Relaxed structures: amorphous AlHoO3 on GaN

The learned potential PET-MAD made the insulator by melting and quenching. DFT then relaxed each cell, the stacks only partly.

A periodic stack with two interfaces, and hydrogen caps where the channel is cut (Al23Ga120H18Ho23N120O78), relaxed in r2SCAN:
382
Lattice="9.5674 5.5237 0 -9.5674 5.5237 0 0 0 45.9341" pbc="T T T"
Ga -3.189 5.527 0.036
Ga 4.775 2.761 0.054
Ga -6.383 5.527 0.056
Ga 6.378 5.522 0.218
Ga 4.752 8.271 0.179
N -0.014 1.837 0.441
N -1.578 4.601 0.549
N 1.565 4.61 0.533
N 3.155 1.864 0.642
N -0.027 7.407 0.603
N 1.596 10.121 0.623
N -3.177 1.862 0.737
N -4.782 4.617 0.68
N 4.745 4.595 0.659
N 3.151 7.315 0.666
N -3.191 7.355 0.659
N -1.57 10.122 0.675
Ga 0.001 1.839 2.507
Ga 1.591 4.604 2.522
Ga 3.178 1.85 2.586
Ga -3.179 1.851 2.646
Ga -4.784 4.612 2.62
Ga -1.585 4.602 2.553
Ga 4.763 4.602 2.602
Ga 3.172 7.348 2.597
Ga -3.184 7.368 2.601
Ga -0.004 7.372 2.557
Ga -1.576 10.12 2.604
Ga 1.591 10.122 2.574
N 0 0 3.237
N -4.784 2.762 3.237
N -1.595 2.762 3.237
N 1.595 2.762 3.237
N 4.784 2.762 3.237
N -6.378 5.524 3.237
N -3.189 5.524 3.237
N 0 5.524 3.237
N 3.189 5.524 3.237
N 6.378 5.524 3.237
N -1.595 8.286 3.237
N 1.595 8.286 3.237
Ga 0 0 5.194
Ga -4.784 2.762 5.194
Ga -1.595 2.762 5.194
Ga 1.595 2.762 5.194
Ga 4.784 2.762 5.194
Ga -6.378 5.524 5.194
Ga -3.189 5.524 5.194
Ga 0 5.524 5.194
Ga 3.189 5.524 5.194
Ga 6.378 5.524 5.194
Ga -1.595 8.286 5.194
Ga 1.595 8.286 5.194
N -3.189 1.841 5.835
N 0 1.841 5.835
N 3.189 1.841 5.835
N -7.973 4.603 5.835
N -4.784 4.603 5.835
N -1.595 4.603 5.835
N 1.595 4.603 5.835
N 4.784 4.603 5.835
N 7.973 4.603 5.835
N -3.189 7.365 5.835
N 0 7.365 5.835
N 3.189 7.365 5.835
Ga -3.189 1.841 7.792
Ga 0 1.841 7.792
Ga 3.189 1.841 7.792
Ga -7.973 4.603 7.792
Ga -4.784 4.603 7.792
Ga -1.595 4.603 7.792
Ga 1.595 4.603 7.792
Ga 4.784 4.603 7.792
Ga 7.973 4.603 7.792
Ga -3.189 7.365 7.792
Ga 0 7.365 7.792
Ga 3.189 7.365 7.792
N 0 0 8.432
N -4.784 2.762 8.432
N -1.595 2.762 8.432
N 1.595 2.762 8.432
N 4.784 2.762 8.432
N -6.378 5.524 8.432
N -3.189 5.524 8.432
N 0 5.524 8.432
N 3.189 5.524 8.432
N 6.378 5.524 8.432
N -1.595 8.286 8.432
N 1.595 8.286 8.432
Ga 0 0 10.389
Ga -4.784 2.762 10.389
Ga -1.595 2.762 10.389
Ga 1.595 2.762 10.389
Ga 4.784 2.762 10.389
Ga -6.378 5.524 10.389
Ga -3.189 5.524 10.389
Ga 0 5.524 10.389
Ga 3.189 5.524 10.389
Ga 6.378 5.524 10.389
Ga -1.595 8.286 10.389
Ga 1.595 8.286 10.389
N -3.189 1.841 11.029
N 0 1.841 11.029
N 3.189 1.841 11.029
N -7.973 4.603 11.029
N -4.784 4.603 11.029
N -1.595 4.603 11.029
N 1.595 4.603 11.029
N 4.784 4.603 11.029
N 7.973 4.603 11.029
N -3.189 7.365 11.029
N 0 7.365 11.029
N 3.189 7.365 11.029
H -3.189 1.841 12.049
H 0 1.841 12.049
H 3.189 1.841 12.049
H -7.973 4.603 12.049
H -1.595 4.603 12.049
H 4.784 4.603 12.049
H -3.189 7.365 12.049
H 0 7.365 12.049
H 3.189 7.365 12.049
H -3.189 1.841 16.009
H 0 1.841 16.009
H 3.189 1.841 16.009
H -7.973 4.603 16.009
H -1.595 4.603 16.009
H 4.784 4.603 16.009
H -3.189 7.365 16.009
H 0 7.365 16.009
H 3.189 7.365 16.009
N -3.189 1.841 17.029
N 0 1.841 17.029
N 3.189 1.841 17.029
N -7.973 4.603 17.029
N -4.784 4.603 17.029
N -1.595 4.603 17.029
N 1.595 4.603 17.029
N 4.784 4.603 17.029
N 7.973 4.603 17.029
N -3.189 7.365 17.029
N 0 7.365 17.029
N 3.189 7.365 17.029
Ga 0 0 17.669
Ga -4.784 2.762 17.669
Ga -1.595 2.762 17.669
Ga 1.595 2.762 17.669
Ga 4.784 2.762 17.669
Ga -6.378 5.524 17.669
Ga -3.189 5.524 17.669
Ga 0 5.524 17.669
Ga 3.189 5.524 17.669
Ga 6.378 5.524 17.669
Ga -1.595 8.286 17.669
Ga 1.595 8.286 17.669
N 0 0 19.626
N -4.784 2.762 19.626
N -1.595 2.762 19.626
N 1.595 2.762 19.626
N 4.784 2.762 19.626
N -6.378 5.524 19.626
N -3.189 5.524 19.626
N 0 5.524 19.626
N 3.189 5.524 19.626
N 6.378 5.524 19.626
N -1.595 8.286 19.626
N 1.595 8.286 19.626
Ga -3.189 1.841 20.266
Ga 0 1.841 20.266
Ga 3.189 1.841 20.266
Ga -7.973 4.603 20.266
Ga -4.784 4.603 20.266
Ga -1.595 4.603 20.266
Ga 1.595 4.603 20.266
Ga 4.784 4.603 20.266
Ga 7.973 4.603 20.266
Ga -3.189 7.365 20.266
Ga 0 7.365 20.266
Ga 3.189 7.365 20.266
N -3.189 1.841 22.223
N 0 1.841 22.223
N 3.189 1.841 22.223
N -7.973 4.603 22.223
N -4.784 4.603 22.223
N -1.595 4.603 22.223
N 1.595 4.603 22.223
N 4.784 4.603 22.223
N 7.973 4.603 22.223
N -3.189 7.365 22.223
N 0 7.365 22.223
N 3.189 7.365 22.223
Ga 0 0 22.863
Ga -4.784 2.762 22.863
Ga -1.595 2.762 22.863
Ga 1.595 2.762 22.863
Ga 4.784 2.762 22.863
Ga -6.378 5.524 22.863
Ga -3.189 5.524 22.863
Ga 0 5.524 22.863
Ga 3.189 5.524 22.863
Ga 6.378 5.524 22.863
Ga -1.595 8.286 22.863
Ga 1.595 8.286 22.863
N 0 0 24.82
N -4.784 2.762 24.82
N -1.595 2.762 24.82
N 1.595 2.762 24.82
N 4.784 2.762 24.82
N -6.378 5.524 24.82
N -3.189 5.524 24.82
N 0 5.524 24.82
N 3.189 5.524 24.82
N 6.378 5.524 24.82
N -1.595 8.286 24.82
N 1.595 8.286 24.82
Ga 3.182 1.854 25.449
Ga 3.196 7.359 25.449
Ga -3.182 1.837 25.502
Ga 0.013 1.862 25.471
Ga -7.979 4.61 25.481
Ga -4.766 4.597 25.468
Ga -1.589 4.61 25.469
Ga 1.598 4.6 25.51
Ga 4.779 4.611 25.482
Ga 7.961 4.597 25.453
Ga -3.192 7.36 25.48
Ga -0.011 7.351 25.465
N 0.05 1.904 27.42
N 3.18 1.851 27.38
N -4.734 4.584 27.428
N -1.567 4.629 27.402
N 4.759 4.619 27.436
N -0.019 7.329 27.418
N -3.203 7.356 27.438
N 3.196 7.371 27.38
N -1.625 10.105 27.383
N -3.154 1.831 27.487
N -7.992 4.632 27.519
N 1.622 4.596 27.485
Ga -0.118 0.076 27.992
Ga 4.759 2.769 28.025
Ga -6.303 5.552 27.953
Ga 1.579 8.24 27.954
Ga -1.545 2.813 28.058
Ga -3.139 5.521 28.111
Ga 0.021 5.49 28.134
Ga 6.36 5.481 28.132
Ga 3.198 5.559 28.123
Ga -1.601 8.278 28.06
Ga 4.787 8.257 28.08
Ga 1.653 2.769 28.195
O -0.34 0.255 29.817
O -6.17 5.669 29.833
O 1.512 8.168 29.826
O 4.627 2.68 29.854
O -1.373 2.964 29.894
O 6.375 5.284 29.949
O -1.622 8.183 29.904
O 4.521 8.214 29.91
O -2.978 5.291 29.951
O -0.007 5.359 30.011
O 3.06 5.862 29.96
O 2.052 2.79 30.068
Ho -8.147 4.835 30.525
Al 3.011 7.54 30.726
Al -1.609 4.486 30.837
Al -6.161 7.21 30.797
Ho -1.945 1.2 31.047
Ho -3.321 8.788 31.119
Ho -4.658 4.471 31.208
Ho -0.136 7.331 31.206
Ho 2.097 4.566 31.413
O 2.975 9.076 31.712
O -2.811 3.468 32.025
O -7.455 6.458 32.015
O -4.774 6.925 32.053
O 0.367 9.399 32.167
O -0.98 5.444 32.272
O 2.148 6.66 32.29
O 6.841 4.983 32.495
O -1.76 7.992 32.723
O -0.575 0.786 32.811
O 3.986 4.37 32.831
Al -1.056 9.973 33.061
Al 0.95 1.584 33.232
O 1.14 3.409 33.35
Al 5.35 5.399 33.405
Ho -7.461 4.38 33.54
O 4.786 7.113 33.455
O -5.254 4.691 33.576
Al -1.617 6.439 33.584
Al -4.702 6.364 33.751
Al 2.998 6.961 33.895
Ho -3.495 3.487 34.151
O -3.083 5.876 34.303
Al 0.075 4.292 34.596
O -7.992 6.257 34.677
O -0.7 9.506 34.728
O -1.289 3.194 34.84
O -0.324 6.076 34.783
O 2.066 8.2 34.815
Ho 3.217 3.675 34.913
O 5.938 4.869 34.962
O -5.394 7.267 35.055
O 3.252 5.837 35.224
Al -2.148 9.804 35.697
O 1.172 4.042 35.936
Al -1.721 2.055 36.129
O -3.415 2.474 36.172
Ho 0.22 7.806 36.17
O 7.824 5.805 36.477
Ho -6.931 6.012 36.582
O -1.933 8.374 36.717
O 4.628 3.73 36.784
O -4.954 5.262 36.816
Ho 4.753 6.026 36.789
Ho -3.795 7.128 37.059
O -0.421 2.102 37.37
Al 0.859 3.315 37.479
O 2.361 2.39 37.633
O -8.596 4.977 37.702
Al -0.544 0.335 37.803
Al 3.671 3.454 38.214
Ho -3.93 3.899 38.259
O 4.864 7.368 38.437
O 0.638 7.493 38.389
O -2.636 6.052 38.513
O 3.345 5.083 38.635
O 0.455 4.187 38.909
O -4.885 7.873 39.08
O 8.002 5.64 39.176
O -5.654 4.571 39.43
Ho 1.816 9.208 39.638
O -2.531 2.881 39.739
Ho -1.431 7.482 39.679
Ho 1.686 5.858 39.774
Ho 5.976 6.621 40.152
Ho -0.585 3.113 40.461
O 2.571 7.53 40.701
Al 8.71 5.392 40.775
Al -4.661 7.996 40.797
O -0.098 9.344 40.779
O 0.291 1.194 41.066
Al -5.433 4.949 41.099
O -2.953 8.248 41.077
O -0.201 6.698 41.264
O 4.057 3.705 41.74
O 1.345 4.534 41.734
O -7.06 4.551 41.684
O 7.301 5.528 41.725
O -5.131 6.564 41.754
O -4.328 4.001 42.042
O -1.441 4.386 42.005
O 5.123 6.781 42.098
Al -0.069 5.377 42.42
Ho 3.386 8.058 42.662
Al 2.695 4.067 42.877
Ho 6.13 4.074 42.896
Ho -7.986 6.232 42.858
Ho -0.069 8.437 42.917
Al -2.863 4.204 43.004
Al -4.785 6.48 43.534
Al 6.034 7.091 43.56
O 1.864 2.751 43.849
O -2.257 2.793 43.964
O 3.188 5.356 43.952
O -0.097 5.984 44.012
O 0.188 10.682 43.966
O -3.348 5.555 44.058
O -6.215 5.687 44.149
O -4.667 8.107 44.144
O 1.71 8.226 44.055
O -1.827 8.525 44.051
O 4.762 8.042 44.331
O 6.397 5.621 44.35
Ga -1.667 2.756 45.844
Ga 1.62 2.786 45.761
Ga 3.186 5.519 45.785
Ga -0.001 5.598 45.811
Ga -0.013 10.976 45.799
Ga -1.646 8.311 45.886
Ga 1.614 8.275 45.898
